Relaxed surfaces of MgCd3S4 (Pmn21)

Miller indices refer to the conventional cell with roughly a = 8.2 Å, b = 7.1 Å, c = 6.7 Å. A slab's termination, or an adsorbate's site, needn't be the most stable one. Unless it was free, the lattice is the bulk crystal's, which may come from another functional.

A (010) slab (12 Cd, 4 Mg and 16 S atoms), relaxed in r2SCAN:
32
Lattice="6.6987 0 0 0 8.2512 0 0 0 26.2773" pbc="T T F"
S 0.718 2.12 7.042
S 0.718 6.131 7.042
Cd 3.007 2.069 7.783
Cd 3.007 6.182 7.783
Cd 0.078 0 8.22
Mg 0.059 4.126 8.239
S 4.285 4.126 8.416
S 4.2 0 8.523
S 0.876 4.126 10.605
S 0.976 0 10.686
Cd 3.422 4.126 10.85
Mg 3.42 0 10.861
Cd 0.095 2.061 11.865
Cd 0.095 6.19 11.865
S 4.236 2.01 11.981
S 4.236 6.241 11.981
S 0.887 2.115 14.296
S 0.887 6.136 14.296
Cd 3.444 2.065 14.412
Cd 3.444 6.187 14.412
Cd 0.073 0 15.427
Mg 0.071 4.126 15.417
S 4.326 4.126 15.592
S 4.226 0 15.673
S 0.851 4.126 17.755
S 0.936 0 17.861
Mg 3.408 0 18.038
Cd 3.428 4.126 18.057
Cd 6.356 2.057 18.494
Cd 6.356 6.195 18.494
S 4.068 2.005 19.235
S 4.068 6.246 19.235

A (010) slab (12 Cd, 4 Mg and 16 S atoms), relaxed in r2SCAN:
32
Lattice="6.6987 0 0 0 8.2512 0 0 0 26.4323" pbc="T T F"
S 0.726 4.126 7.028
S 0.841 0 7.096
Mg 3.072 0 7.78
Cd 3.013 4.126 7.806
Cd 0.087 2.057 8.303
Cd 0.087 6.194 8.303
S 4.189 2.018 8.474
S 4.189 6.233 8.474
S 0.853 2.115 10.797
S 0.853 6.137 10.797
Cd 3.399 2.057 10.929
Cd 3.399 6.194 10.929
Cd 0.09 0 11.978
Mg 0.082 4.126 11.961
S 4.233 0 12.149
S 4.327 4.126 12.055
S 0.884 4.126 14.283
S 0.978 0 14.377
Mg 3.431 0 14.471
Cd 3.439 4.126 14.454
Cd 0.05 2.068 15.503
Cd 0.05 6.183 15.503
S 4.203 2.011 15.636
S 4.203 6.24 15.636
S 0.839 2.108 17.958
S 0.839 6.144 17.958
Cd 3.436 2.069 18.129
Cd 3.436 6.183 18.129
Cd 6.362 0 18.626
Mg 6.421 4.126 18.652
S 4.19 4.126 19.336
S 4.075 0 19.404

A (110) slab (12 Cd, 4 Mg and 16 S atoms), relaxed in r2SCAN:
32
Lattice="6.6987 0 0 0 10.914 0 0 0 24.2592" pbc="T T F"
S 4.139 10.292 7.092
S 0.793 7.617 7.621
Cd 6.438 9.822 7.743
Cd 3.116 8.267 8.004
S 4.133 3.135 8.371
Mg 3.45 0.876 8.879
S 0.97 0.738 9.008
Cd 6.452 2.911 9.016
Mg 0.074 6.961 9.838
S 4.309 6.997 9.832
Cd 3.439 4.616 10.25
S 0.874 4.695 10.348
S 4.231 0.033 11.11
Cd 0.098 10.869 11.313
S 0.871 8.475 11.634
Cd 3.434 8.56 11.627
Cd 0.085 3.911 12.632
S 4.221 3.996 12.626
Cd 3.448 1.602 12.946
S 0.882 1.523 13.149
S 4.224 7.776 13.911
Cd 0.09 7.855 14.009
S 0.96 5.474 14.427
Mg 3.423 5.51 14.421
Cd 3.102 9.56 15.243
S 4.32 0.819 15.251
Mg 0.101 0.681 15.38
S 0.784 9.336 15.888
Cd 6.465 4.204 16.255
Cd 3.089 2.649 16.517
S 4.143 4.854 16.638
S 0.789 2.179 17.167

A (100) slab (12 Cd, 4 Mg and 16 S atoms), relaxed in r2SCAN with the first 16 atoms held:
32
Lattice="6.6987 0 0 0 7.1437 0 0 0 28.8721" pbc="T T F"
S 0.8 4.791 11.316
Cd 0.001 2.377 11.364
S 4.149 2.352 11.42
Cd 3.351 4.767 11.372
S 0.906 1.206 13.431
Mg 3.355 1.197 13.431
Cd 0.006 5.968 13.431
S 4.153 6.026 13.431
S 4.149 2.352 15.441
Cd 0.001 2.377 15.497
S 0.8 4.791 15.546
Cd 3.351 4.767 15.49
S 0.804 1.118 17.556
Cd 3.355 1.176 17.556
Mg 0.006 5.947 17.556
S 4.255 5.938 17.556
S 4.097 2.228 7.089
S 0.745 4.909 7.197
Cd 6.42 2.739 7.678
Cd 3.079 4.379 7.68
S 0.811 1.14 9.295
Cd 3.382 1.166 9.259
S 4.261 5.912 9.294
Mg 0.029 5.958 9.262
S 0.814 4.811 19.562
S 4.167 2.339 19.672
Cd 0.053 2.379 19.683
Cd 3.386 4.776 19.687
Cd 6.442 6.354 21.247
Mg 3.118 0.869 21.279
S 0.858 1.319 21.819
S 4.1 5.919 21.808

A (120) slab (24 Cd, 8 Mg and 32 S atoms), relaxed in r2SCAN:
64
Lattice="6.6987 0 0 0 17.9823 0 0 0 28.579" pbc="T T F"
S 0.758 4.555 7.132
S 4.11 7.262 7.448
Cd 3.056 5.079 7.74
Cd 6.412 6.619 7.911
S 0.757 0.889 8.687
Mg 0.077 3.177 9.017
S 4.3 3.343 9.116
Cd 3.051 1.199 9.356
S 0.953 8.026 9.63
Mg 3.433 8.177 9.593
S 4.114 10.484 9.775
Cd 6.443 10.099 10.31
S 0.759 15.021 10.35
Cd 0.11 17.43 10.63
S 4.226 17.564 10.861
Cd 3.071 15.348 10.966
S 0.885 4.196 11.167
Cd 3.446 4.319 11.347
S 4.226 6.73 11.489
Cd 0.091 6.574 11.576
Cd 3.413 11.299 12.021
S 0.853 11.436 12.096
Mg 0.055 13.775 12.289
S 4.3 13.694 12.361
S 0.983 0.431 12.897
Mg 3.434 0.499 13.007
Cd 0.103 2.794 13.144
S 4.239 2.803 13.229
S 0.883 7.569 13.77
Cd 3.453 7.608 13.761
Cd 0.062 9.996 14.026
S 4.207 10.011 14.098
S 0.857 14.595 14.481
Cd 3.411 14.611 14.553
Cd 0.103 16.999 14.818
S 4.232 17.037 14.809
S 0.889 3.821 15.35
Cd 3.452 3.83 15.435
Mg 0.084 6.125 15.572
S 4.332 6.193 15.682
S 0.951 10.912 16.218
Mg 3.404 10.832 16.29
S 4.202 13.17 16.483
Cd 0.064 13.307 16.558
Cd 3.441 0.05 17.003
S 0.877 17.877 17.09
Cd 0.097 2.305 17.232
S 4.234 2.428 17.412
Cd 6.42 9.258 17.613
S 0.877 7.043 17.718
Cd 3.459 7.177 17.948
S 4.109 9.585 18.229
Cd 3.093 14.507 18.269
S 0.765 14.123 18.804
S 4.302 16.58 18.949
Mg 0.084 16.43 18.986
Cd 6.401 5.425 19.223
S 0.951 3.281 19.463
Mg 3.426 3.447 19.562
S 4.106 5.735 19.892
Cd 3.062 0.005 20.668
Cd 6.405 1.545 20.839
S 0.761 17.344 21.131
S 4.108 2.069 21.447
